Relaxed surfaces of Ti3P (P42/n)

Miller indices refer to the conventional cell with roughly a = 10.0 Å, c = 5.0 Å. A slab's termination, or an adsorbate's site, needn't be the most stable one. Unless it was free, the lattice is the bulk crystal's, which may come from another functional.

A (121) slab (32 P and 96 Ti atoms, net moment 5 μB), relaxed in r2SCAN:
128
Lattice="11.1138 0 0 4.4648 13.3422 0 0 0 28.5645" pbc="T T F"
P 10.465 8.119 7.413
Ti 6.412 8.835 7.777
Ti 11.804 6.14 7.899
Ti 8.329 6.98 8.161
Ti 1.288 3.317 8.427
Ti 3.552 8.008 8.432
P 8.646 12.405 8.405
Ti 9.185 9.898 8.518
P 7.186 4.832 8.741
P 3.717 2.728 8.762
Ti 9.706 4.458 8.816
Ti 6.506 11.159 8.844
Ti 3.132 5.119 8.918
Ti 12.173 9.224 8.886
Ti 11.023 11.869 9.024
Ti 14.679 10.835 9.069
Ti 2.555 0.602 9.618
Ti 5.371 1.01 9.603
Ti 5.7 6.715 9.609
Ti 13.388 13.326 9.61
Ti 7.875 2.664 9.871
P 12.892 7.038 9.922
Ti 10.312 7.315 9.89
P 5.281 9.179 9.915
P 4.821 12.821 9.999
Ti 10.939 2.009 10.254
Ti 5.409 3.898 10.291
Ti 7.708 8.798 10.414
Ti 11.743 4.927 10.646
P 12.72 11.054 10.635
Ti 8.138 5.89 10.886
Ti 8.591 11.776 10.884
Ti 2.531 3.031 11.028
Ti 3.025 9.01 11.072
P 9.551 3.829 11.313
Ti 10.518 9.942 11.301
Ti 3.469 6.004 11.511
Ti 5.778 10.984 11.594
Ti 11.374 12.909 11.664
P 6.37 2.057 11.761
Ti 14.441 12.237 12.047
Ti 4.213 0.901 12.146
P 5.891 5.659 12.064
P 9.376 7.838 12.116
Ti 11.974 7.53 12.167
Ti 5.491 8.086 12.227
Ti 1.336 0.497 12.261
Ti 8.858 1.482 12.25
Ti 7.608 3.975 12.923
Ti 11.182 2.992 12.951
Ti 4.701 3.573 13.056
Ti 10.09 5.612 13.119
Ti 7.897 9.731 13.05
Ti 12.544 10.319 13.138
P 4.024 10.013 13.179
P 7.502 12.175 13.157
P 2.539 2.433 13.469
Ti 1.986 4.943 13.529
Ti 7.599 6.857 13.646
Ti 9.922 11.804 13.727
P 10.491 0.666 13.93
Ti 2.883 7.91 13.987
Ti 6.368 1.442 14.2
Ti 10.359 8.847 14.225
Ti 5.268 11.957 14.339
Ti 4.794 6.02 14.364
P 11.785 6.796 14.634
Ti 12.744 12.895 14.578
Ti 5.704 9 14.838
Ti 3.563 0.605 14.919
Ti 9.176 2.519 15.036
P 8.623 5.03 15.096
Ti 1.072 1.85 15.445
P 8.125 8.629 15.408
Ti 14.197 10.486 15.426
P 11.602 10.791 15.386
Ti 6.461 3.889 15.509
Ti 7.73 11.074 15.514
Ti 3.554 3.487 15.642
Ti 11.093 4.471 15.614
Ti 2.304 5.98 16.314
Ti 9.826 6.965 16.304
Ti 10.136 12.719 16.338
Ti 6.949 6.561 16.419
P 6.251 12.966 16.448
Ti 14.767 13.275 16.397
P 5.271 1.804 16.501
Ti 12.299 8.568 16.517
P 4.792 5.405 16.803
Ti 4.253 7.895 16.9
Ti 9.849 9.821 16.971
Ti 7.693 1.458 17.054
P 1.611 3.633 17.251
Ti 5.109 10.863 17.263
Ti 8.631 4.431 17.537
Ti 12.602 11.794 17.493
Ti 3.024 1.572 17.679
Ti 7.035 9.028 17.681
Ti 10.533 2.535 17.918
P 14.021 9.75 17.93
Ti 7.919 12.007 18.151
Ti 5.753 3.564 18.274
Ti 11.336 5.454 18.31
P 9.383 0.424 18.642
P 10.806 7.983 18.566
P 10.346 11.626 18.65
Ti 0.85 0.147 18.674
Ti 3.287 4.799 18.693
Ti 8.607 6.86 18.946
Ti 5.462 0.747 18.955
Ti 5.791 6.452 18.961
Ti 13.353 7.478 18.955
Ti 4.604 8.936 19.541
Ti 12.061 9.97 19.496
Ti 8.03 2.343 19.647
Ti 1.456 3.004 19.749
Ti 9.121 9.645 19.72
Ti 14.568 11.58 19.679
P 3.976 2.63 19.824
P 7.445 4.735 19.802
Ti 6.442 10.906 20.046
Ti 9.874 4.146 20.137
Ti 12.074 12.797 20.133
P 6.981 8.399 20.159
Ti 2.833 0.482 20.404
Ti 10.472 1.322 20.666
Ti 9.215 11.97 20.788
P 5.162 12.685 21.152

A (211) slab (32 P and 96 Ti atoms, net moment 7.9 μB), relaxed in r2SCAN with the first 50 atoms held:
128
Lattice="11.1138 0 0 -4.4648 13.3422 0 0 0 27.6935" pbc="T T F"
Ti 3.639 2.164 11.426
P 1.399 0.944 11.522
P -1.447 6.518 11.543
Ti 1.134 13.29 11.463
Ti 7.426 5.299 11.639
Ti 5.467 7.514 11.602
Ti 0.977 5.916 11.85
P -0.326 11.235 11.811
Ti 4.141 12.801 12.088
Ti -0.353 8.744 12.161
Ti 2.149 10.657 12.32
Ti 7.276 2.286 12.399
Ti -1.223 4.049 12.391
P 2.65 4.166 12.669
Ti 7.948 7.917 12.911
P 3.771 8.883 12.936
Ti -2.49 10.7 12.899
Ti 5.251 4.093 12.97
Ti -1.338 13.268 13.087
Ti 5.706 10.509 13.294
P 5.063 1.551 13.444
Ti 3.582 6.342 13.411
Ti 0.885 2.517 13.47
Ti -4.255 13.077 13.482
P 6.183 6.268 13.712
Ti -1.057 6.385 13.99
Ti 1.557 8.148 13.981
Ti 2.219 13.12 14.061
Ti 9.186 1.69 14.22
Ti 0.227 10.976 14.293
Ti 7.856 4.518 14.531
P 4.694 12.541 14.57
Ti 1.407 5.136 14.742
Ti 3.366 2.92 14.779
P -0.834 3.916 14.837
P 7.435 9.49 14.859
Ti 3.235 10.486 14.918
Ti 5.194 8.271 14.955
P 1.906 0.865 15.127
Ti -1.255 8.888 15.165
Ti 6.373 2.431 15.404
Ti -2.585 11.716 15.477
Ti 4.382 0.286 15.635
Ti 5.044 5.258 15.715
Ti 7.658 7.021 15.707
P 0.417 7.138 15.984
Ti 10.856 0.33 16.214
Ti 5.716 10.889 16.227
Ti 3.019 7.065 16.286
P 1.538 11.855 16.252
Ti 3.477 0.516 7.427
Ti 6.077 2.164 7.507
Ti 6.719 7.158 7.496
Ti 4.811 4.854 7.783
Ti -2.001 9.094 7.795
P -1.944 6.587 7.934
P -0.814 11.372 8.124
Ti -3.27 11.917 8.109
P 0.766 3.555 8.224
Ti 3.406 10.329 8.227
Ti 1.373 12.619 8.206
Ti 9.65 2.362 8.367
Ti 7.671 4.594 8.381
P 1.912 8.299 8.472
Ti 3.224 2.993 8.721
Ti 6.4 9.776 8.849
Ti 1.818 5.772 8.902
Ti 4.322 7.604 8.883
Ti 5.079 12.626 9.044
Ti 0.949 1.108 9.053
P 4.888 1.206 9.416
Ti -0.213 7.643 9.546
Ti -0.959 4.942 9.594
Ti 7.506 1.115 9.657
P 6.001 5.929 9.666
Ti 0.856 10.313 9.716
Ti 7.923 7.547 9.947
Ti 5.855 3.374 10.071
Ti -2.013 10.115 10.139
P 2.833 11.924 10.116
Ti -1.362 12.908 10.092
P 8.428 3.298 10.42
Ti 3.768 5.188 10.638
Ti 1.181 3.42 10.691
Ti 4.465 10.138 10.728
Ti 6.924 12.072 10.879
Ti 2.493 7.96 10.968
Ti 10.097 1.545 11.211
P 6.936 9.574 11.289
Ti 0.9 2.919 16.51
Ti 7.956 0.116 16.632
P 2.827 4.529 16.736
Ti 1.354 9.321 16.739
Ti 9.111 2.71 16.824
Ti -1.3 5.474 16.795
P 3.963 9.225 17.015
Ti 7.78 9.354 17.336
Ti -0.69 11.198 17.306
Ti 4.494 2.836 17.416
Ti 2.457 0.608 17.585
Ti 6.947 4.676 17.594
Ti 5.659 7.448 17.727
P 6.941 2.154 17.868
Ti 1.169 5.89 18.056
P 8.097 6.879 18.108
Ti -0.84 8.146 18.06
Ti 5.426 0.15 18.21
Ti 2.932 11.167 18.232
Ti -3.467 11.805 18.304
P 5.192 12.384 18.265
Ti -0.331 1.308 18.647
P -0.322 3.864 18.584
Ti 4.213 5.436 18.58
Ti 2.827 8.151 18.942
Ti 2.188 3.404 18.966
Ti 5.38 9.923 19.031
P -1.753 10.228 19.335
Ti 7.956 0.484 19.472
P 3.724 1.557 19.526
Ti 8.493 3.336 19.504
Ti 0.714 9.976 19.628
Ti -1.375 5.927 19.713
Ti 5.721 3.017 19.839
Ti 7.716 8.485 19.927
Ti -0.878 12.489 19.929
Ti 6.728 5.909 20.035
P 0.661 7.449 19.971
P 1.687 12.17 20.225
